Relaxed point defects in V2O5 (C2/m)

Each is one defect in a periodic cell, named by the atoms that it adds and removes. Nearby atoms may have rearranged, and its site needn't be the most stable one. Unless it was free, the lattice is the bulk crystal's, which may come from another functional.

One interstitial Li atom (LiO45V18, net moment 1 μB), relaxed in r2SCAN with the lattice free:
64
Lattice="7.7457 5.3518 -0.0541 -7.7461 5.3518 0.0541 -19.0612 0 9.5662" pbc="T T T"
O 0.028 0.036 0.003
O 0.031 3.591 0.003
O 0.028 7.145 0.003
O 4.737 5.383 0.521
O -3.002 3.591 0.558
O -3.009 7.15 0.575
O -5.875 3.59 0.714
O 1.882 5.364 0.656
O -5.864 7.169 0.709
V -2.82 1.809 1.081
V 1.481 3.59 1.111
V -6.301 5.381 1.114
V -2.82 5.372 1.081
V 1.446 7.151 1.06
V -2.821 8.942 1.065
O -4.365 1.817 2.143
O -1.671 1.815 2.133
O -4.365 5.364 2.143
O -1.671 5.366 2.133
O -9.407 3.591 2.161
O -4.359 8.942 2.155
O -6.9 1.769 2.58
O -6.9 5.412 2.58
O -6.905 8.942 2.606
V -4.736 5.339 3.923
V -12.379 3.59 4.018
O -5.391 3.591 3.993
V -12.482 7.194 3.977
O -12.941 5.39 4.14
O -5.195 7.143 4.086
O -10.948 3.59 4.615
O -3.329 5.149 4.609
O -11.075 7.383 4.664
O -8.078 3.59 4.948
O -15.707 5.265 5.026
O -7.961 7.267 4.972
O -6.049 5.369 5.428
O -13.658 3.59 5.54
O -13.796 7.164 5.482
V -6.652 3.59 5.56
V -14.276 5.36 5.639
V -6.53 7.172 5.585
Li -10.347 8.941 6.014
O -12.08 1.763 6.984
O -12.08 5.418 6.984
O -12.075 8.942 6.996
O -14.618 1.814 7.436
O -17.283 2 7.406
O -9.632 3.591 7.386
O -17.284 5.182 7.407
O -14.619 5.367 7.436
O -14.682 8.942 7.407
V -12.696 5.381 8.442
V -16.152 1.829 8.497
V -20.425 3.591 8.543
V -16.152 5.354 8.497
V -20.441 7.152 8.497
V -16.211 8.943 8.47
O -13.114 3.59 8.843
O -20.884 5.369 8.91
O -13.139 7.164 8.857
O -15.926 3.591 9.037
O -23.79 5.393 9.004
O -16.044 7.14 8.95
